Relaxed structures: P-6m2 TaN(10-11) on R-3m LaCuO2(01-12)

4 cells of TaN(10-11) on 2 of LaCuO2(01-12), with [1-210] along [01-1-1]; the film is strained by +3.3% and −0.2% in the plane and −0.5% along its normal. The learned potential PET-MAD placed the film on the substrate, for up to three pairs of terminations. DFT then relaxed up to 6 Å on each side of the interface, with the rest of the substrate held and the rest of the film rigid, and the same atoms of each slab alone.

The interface (12 Cu, 12 La, 28 N, 24 O and 28 Ta atoms), relaxed in r2SCAN+rVV10:
104
Lattice="0 6.0539 0 -7.6638 0 0 0 0 43.2" pbc="T T F"
O -7.66 4.649 6.503
O -3.828 4.649 6.503
La -5.744 5.849 6.987
La -1.912 5.849 6.987
Cu -7.657 2.964 7.078
Cu -3.825 2.964 7.078
O -7.659 1.242 7.582
O -3.827 1.242 7.582
O -5.743 5.856 9.337
O -1.911 5.856 9.337
La -3.832 1.182 9.98
La 0 1.182 9.98
Cu -5.744 4.185 10.006
Cu -1.912 4.185 10.006
O -5.747 2.508 10.651
O -1.915 2.508 10.651
O -3.832 1.064 12.414
O 0 1.064 12.414
La -5.748 2.416 13.072
La -1.916 2.416 13.072
Cu -3.832 5.443 13.072
Cu 0 5.443 13.072
O -3.832 3.768 13.73
O 0 3.768 13.73
O -5.748 2.276 15.503
O -1.916 2.276 15.503
Cu -5.748 0.602 16.161
Cu -1.916 0.602 16.161
La -3.832 3.629 16.161
La 0 3.629 16.161
O -5.748 4.981 16.819
O -1.916 4.981 16.819
O -3.817 3.515 18.611
O -0.01 3.488 18.628
La -5.746 4.865 19.25
Cu -7.639 1.836 19.349
Cu -3.852 1.859 19.307
La -1.915 4.905 19.269
O -3.869 0.205 20.009
O -7.621 0.184 20.074
O -5.685 4.513 21.593
O -1.951 4.688 21.58
La -7.636 5.772 22.443
La -3.862 5.98 22.385
Cu -5.728 2.963 22.573
Cu -1.979 3.457 23.055
O -5.773 1.284 23.349
O -1.842 0.416 23.769
Ta -2.064 1.981 25.2
Ta -5.88 3.63 25.235
Ta -5.873 0.491 25.251
Ta -2.091 5.026 25.259
N -3.75 0.498 25.603
N -7.579 2.007 25.587
N -3.735 3.542 25.641
N -7.545 5.067 25.573
Ta -0.395 0.507 27.102
Ta -4.226 2.026 27.1
Ta -0.395 3.522 27.086
Ta -4.228 5.042 27.126
N -5.878 0.508 27.439
N -2.036 2.023 27.419
N -5.868 3.542 27.42
N -2.034 5.041 27.431
Ta -2.554 0.507 29.005
Ta -6.388 2.017 29.005
Ta -2.553 3.529 29.008
Ta -6.393 5.045 29.011
N -0.363 0.506 29.322
N -4.195 2.019 29.32
N -0.362 3.529 29.316
N -4.196 5.045 29.329
Ta -4.721 0.504 30.892
Ta -0.889 2.018 30.892
Ta -4.721 3.531 30.892
Ta -0.889 5.045 30.892
N -2.524 0.504 31.214
N -6.355 2.018 31.214
N -2.524 3.532 31.214
N -6.355 5.045 31.214
Ta -6.879 0.505 32.781
Ta -3.047 2.018 32.781
Ta -6.879 3.532 32.781
Ta -3.047 5.045 32.781
N -4.672 0.503 33.075
N -0.84 2.017 33.075
N -4.672 3.53 33.075
N -0.84 5.044 33.075
Ta -1.366 0.503 34.678
Ta -5.198 2.017 34.678
Ta -1.366 3.53 34.678
Ta -5.198 5.044 34.678
N -6.837 0.503 34.984
N -3.005 2.016 34.984
N -6.837 3.53 34.984
N -3.005 5.043 34.984
Ta -3.605 0.503 36.541
Ta -7.437 2.016 36.541
Ta -3.605 3.53 36.541
Ta -7.437 5.043 36.541
N -1.236 0.503 36.798
N -5.067 2.017 36.798
N -1.236 3.53 36.798
N -5.067 5.044 36.798

The strained slab of P-6m2 TaN(10-11) alone (28 N and 28 Ta atoms), relaxed in r2SCAN+rVV10:
56
Lattice="0 6.0539 0 -7.6638 0 0 0 0 25.6" pbc="T T F"
Ta -5.83 1.007 7.009
Ta -1.998 2.52 7.009
Ta -5.83 4.034 7.009
Ta -1.998 5.547 7.009
N -3.718 1.007 7.351
N -7.55 2.52 7.351
N -3.718 4.034 7.351
N -7.55 5.547 7.351
Ta -0.366 1.007 8.857
Ta -4.197 2.52 8.857
Ta -0.366 4.034 8.857
Ta -4.197 5.547 8.857
N -5.845 1.007 9.165
N -2.014 2.52 9.165
N -5.845 4.034 9.165
N -2.014 5.547 9.165
Ta -2.527 1.007 10.758
Ta -6.359 2.52 10.758
Ta -2.527 4.034 10.758
Ta -6.359 5.547 10.758
N -0.335 1.007 11.072
N -4.167 2.52 11.072
N -0.336 4.034 11.072
N -4.167 5.547 11.072
Ta -4.695 1.007 12.642
Ta -0.863 2.52 12.642
Ta -4.695 4.034 12.642
Ta -0.863 5.547 12.642
N -2.498 1.007 12.964
N -6.33 2.521 12.964
N -2.498 4.034 12.964
N -6.33 5.548 12.964
Ta -6.853 1.007 14.532
Ta -3.021 2.521 14.532
Ta -6.853 4.034 14.532
Ta -3.021 5.548 14.532
N -4.646 1.006 14.825
N -0.814 2.519 14.825
N -4.646 4.033 14.825
N -0.814 5.546 14.825
Ta -1.34 1.006 16.428
Ta -5.172 2.52 16.428
Ta -1.34 4.033 16.428
Ta -5.172 5.546 16.428
N -6.811 1.005 16.734
N -2.98 2.519 16.734
N -6.811 4.032 16.734
N -2.98 5.546 16.734
Ta -3.579 1.005 18.291
Ta -7.411 2.519 18.291
Ta -3.579 4.032 18.291
Ta -7.411 5.546 18.291
N -1.21 1.006 18.548
N -5.042 2.519 18.548
N -1.21 4.033 18.548
N -5.042 5.546 18.548
